Relaxed structures: I4/mmm WSi2(001) on F-43m AlSb(100)

4 cells of WSi2(001) on 2 of AlSb(100), with [010] along [001]; the film is strained by −3.8% and −3.8% in the plane and +1.5% along its normal. The learned potential PET-MAD placed the film on the substrate, for up to three pairs of terminations. DFT then relaxed up to 6 Å on each side of the interface, with the rest of the substrate held and the rest of the film rigid, and the same atoms of each slab alone.

The interface (16 Al, 16 Sb, 24 Si and 12 W atoms), relaxed in r2SCAN+rVV10:
68
Lattice="4.3594 4.3594 0 -4.3594 4.3594 0 0 0 48" pbc="T T F"
Sb -1.899 4.371 6.631
Sb 1.915 4.372 6.625
Al 0.007 0.039 7.364
Al -2.176 2.189 8.212
Al -2.163 6.553 8.211
Sb 0.01 2.143 9.803
Sb 0.01 6.577 9.809
Al 0 0 11.341
Al 0 4.359 11.341
Sb -2.18 4.359 12.883
Sb 2.18 4.359 12.883
Al -2.18 2.18 14.424
Al 2.18 2.18 14.424
Sb 0 2.18 15.965
Sb 0 6.539 15.965
Al 0 0 17.506
Al 0 4.359 17.506
Sb -2.18 4.359 19.048
Sb 2.18 4.359 19.048
Al -2.18 2.18 20.589
Al 2.18 2.18 20.589
Sb 0 2.18 22.13
Sb 0 6.539 22.13
Al 0 0 23.672
Al 0 4.359 23.672
Sb -2.163 4.358 25.21
Sb 2.164 4.358 25.211
Al -2.173 2.179 26.755
Al -2.179 6.537 26.755
Sb 0.004 1.859 28.224
Sb 0.004 6.81 28.224
Al 0.015 4.337 29.252
Si -2.168 4.339 30.65
Si 2.188 4.339 30.653
Si 0.005 2.088 30.823
Si 0.005 6.594 30.822
W 0.008 4.34 32.118
W -2.174 6.518 32.166
W 2.186 6.52 32.166
W 0.007 8.699 32.248
Si -2.156 4.34 33.434
Si 2.17 4.34 33.433
Si 0.006 2.175 33.472
Si 0.006 6.505 33.472
Si 0.007 4.34 34.793
Si -2.173 6.519 34.785
Si 2.187 6.519 34.785
Si 0.007 8.699 34.786
W 0.007 2.16 36.13
W -2.173 4.34 36.13
W 2.187 4.34 36.13
W 0.007 6.52 36.13
Si 0.008 4.338 37.452
Si -2.172 6.517 37.452
Si 2.188 6.517 37.452
Si 0.008 8.697 37.452
Si 0.009 2.157 38.779
Si -2.171 4.337 38.779
Si 2.189 4.337 38.779
Si 0.009 6.517 38.779
W 0.008 4.339 40.031
W -2.171 6.519 40.031
W 2.188 6.519 40.031
W 0.008 8.698 40.031
Si 0.012 2.16 41.416
Si -2.168 4.34 41.416
Si 2.192 4.34 41.416
Si 0.012 6.52 41.416

The slab of F-43m AlSb(100) alone (16 Al and 16 Sb atoms), relaxed in r2SCAN+rVV10:
32
Lattice="4.3594 4.3594 0 -4.3594 4.3594 0 0 0 35.84" pbc="T T F"
Sb -1.899 4.371 7.043
Sb 1.915 4.372 7.037
Al 0.007 0.039 7.775
Al -2.176 2.189 8.623
Al -2.163 6.553 8.623
Sb 0.01 2.143 10.215
Sb 0.01 6.577 10.22
Al 0 0 11.753
Al 0 4.359 11.753
Sb -2.18 4.359 13.294
Sb 2.18 4.359 13.294
Al -2.18 2.18 14.835
Al 2.18 2.18 14.835
Sb 0 2.18 16.377
Sb 0 6.539 16.377
Al 0 0 17.918
Al 0 4.359 17.918
Sb -2.18 4.359 19.459
Sb 2.18 4.359 19.459
Al -2.18 2.18 21.001
Al 2.18 2.18 21.001
Sb 0 2.18 22.542
Sb 0 6.539 22.542
Al 0 0 24.083
Al 0 4.359 24.083
Sb -2.169 4.356 25.621
Sb 2.169 4.356 25.62
Al -2.182 6.536 27.202
Al 2.177 6.534 27.201
Al -0.005 4.356 28.466
Sb -0.002 1.87 28.835
Sb -0.002 6.843 28.835

The strained slab of I4/mmm WSi2(001) alone (24 Si and 12 W atoms), relaxed in r2SCAN+rVV10:
36
Lattice="4.3594 4.3594 0 -4.3594 4.3594 0 0 0 24" pbc="T T F"
Si 0.006 2.158 6.702
Si -2.175 4.338 6.702
Si 2.185 4.338 6.701
Si 0.006 6.518 6.702
W 0.005 4.338 8.063
W -2.174 6.518 8.063
W 2.185 6.518 8.063
W 0.005 8.697 8.063
Si 0.005 2.158 9.343
Si -2.174 4.338 9.343
Si 2.185 4.338 9.343
Si 0.005 6.518 9.343
Si 0.006 4.338 10.666
Si -2.174 6.518 10.666
Si 2.186 6.518 10.666
Si 0.006 8.697 10.666
W 0.006 2.158 12.001
W -2.174 4.338 12.001
W 2.186 4.338 12.001
W 0.006 6.518 12.001
Si 0.007 4.336 13.323
Si -2.173 6.516 13.323
Si 2.187 6.516 13.323
Si 0.007 8.695 13.323
Si 0.008 2.156 14.65
Si -2.172 4.335 14.65
Si 2.188 4.335 14.65
Si 0.008 6.515 14.65
W 0.007 4.337 15.902
W -2.172 6.517 15.902
W 2.187 6.517 15.902
W 0.007 8.697 15.902
Si 0.011 2.158 17.287
Si -2.169 4.338 17.287
Si 2.191 4.338 17.287
Si 0.011 6.518 17.287

The interface (16 Al, 16 Sb, 24 Si and 12 W atoms), relaxed in r2SCAN+rVV10:
68
Lattice="4.3594 4.3594 0 -4.3594 4.3594 0 0 0 50.4" pbc="T T F"
Sb 2.084 4.363 7.054
Al 2.192 2.814 9.068
Al 2.196 5.917 9.062
Sb 0.013 2.181 10.464
Sb 0.017 6.556 10.457
Al -4.339 4.366 12.02
Al -0.022 4.369 12.009
Sb -2.18 4.359 13.548
Sb 2.18 4.359 13.548
Al -2.18 2.18 15.09
Al 2.18 2.18 15.09
Sb 0 2.18 16.631
Sb 0 6.539 16.631
Al 0 0 18.172
Al 0 4.359 18.172
Sb -2.18 4.359 19.714
Sb 2.18 4.359 19.714
Al -2.18 2.18 21.255
Al 2.18 2.18 21.255
Sb 0 2.18 22.796
Sb 0 6.539 22.796
Al 0 0 24.337
Al 0 4.359 24.337
Sb -2.18 4.359 25.879
Sb 2.18 4.359 25.879
Al -2.181 2.224 27.407
Al -2.181 6.495 27.408
Sb -0.001 2.177 28.958
Sb 0 6.535 28.958
Al 0.788 4.355 30.389
Al 3.57 4.355 30.388
Sb -2.182 4.358 31.151
Si 2.176 2.218 32.76
Si 0.068 4.365 32.81
Si 4.286 4.366 32.81
Si 2.176 6.514 32.765
W -2.183 4.366 34.132
W -0.003 2.186 34.16
W -0.004 6.546 34.16
W 2.177 4.367 34.292
Si -2.183 2.204 35.466
Si -4.351 4.366 35.482
Si -0.014 4.366 35.482
Si -2.183 6.528 35.466
Si -0.003 2.186 36.802
Si -2.183 4.366 36.806
Si 2.177 4.366 36.802
Si -0.003 6.546 36.802
W -0.003 0.007 38.142
W -2.183 2.186 38.142
W 2.176 2.186 38.142
W -0.003 4.366 38.142
Si -0.002 2.184 39.464
Si -2.182 4.364 39.464
Si 2.178 4.364 39.464
Si -0.002 6.544 39.464
Si -0.001 0.004 40.791
Si -2.181 2.183 40.791
Si 2.178 2.184 40.791
Si -0.001 4.363 40.791
W -0.002 2.185 42.044
W -2.182 4.365 42.044
W 2.178 4.365 42.044
W -0.002 6.545 42.044
Si 0.002 0.007 43.428
Si -2.178 2.186 43.428
Si 2.182 2.186 43.428
Si 0.002 4.366 43.428

The slab of F-43m AlSb(100) alone (16 Al and 16 Sb atoms), relaxed in r2SCAN+rVV10:
32
Lattice="4.3594 4.3594 0 -4.3594 4.3594 0 0 0 38.4" pbc="T T F"
Sb 2.084 4.363 6.542
Al 2.192 2.814 8.556
Al 2.196 5.917 8.55
Sb 0.017 6.556 9.945
Sb 0.013 2.181 9.951
Al -4.339 4.366 11.508
Al -0.022 4.369 11.496
Sb -2.18 4.359 13.036
Sb 2.18 4.359 13.036
Al -2.18 2.18 14.578
Al 2.18 2.18 14.578
Sb 0 2.18 16.119
Sb 0 6.539 16.119
Al 0 0 17.66
Al 0 4.359 17.66
Sb -2.18 4.359 19.201
Sb 2.18 4.359 19.201
Al -2.18 2.18 20.743
Al 2.18 2.18 20.743
Sb 0 2.18 22.284
Sb 0 6.539 22.284
Al 0 0 23.825
Al 0 4.359 23.825
Sb -2.18 4.359 25.366
Sb 2.18 4.359 25.366
Al 2.178 2.195 26.89
Al 2.178 6.521 26.92
Sb 0.021 2.204 28.465
Sb -0.025 6.562 28.465
Al -3.73 4.381 29.878
Al -0.639 4.382 29.877
Sb -2.184 4.106 31.857
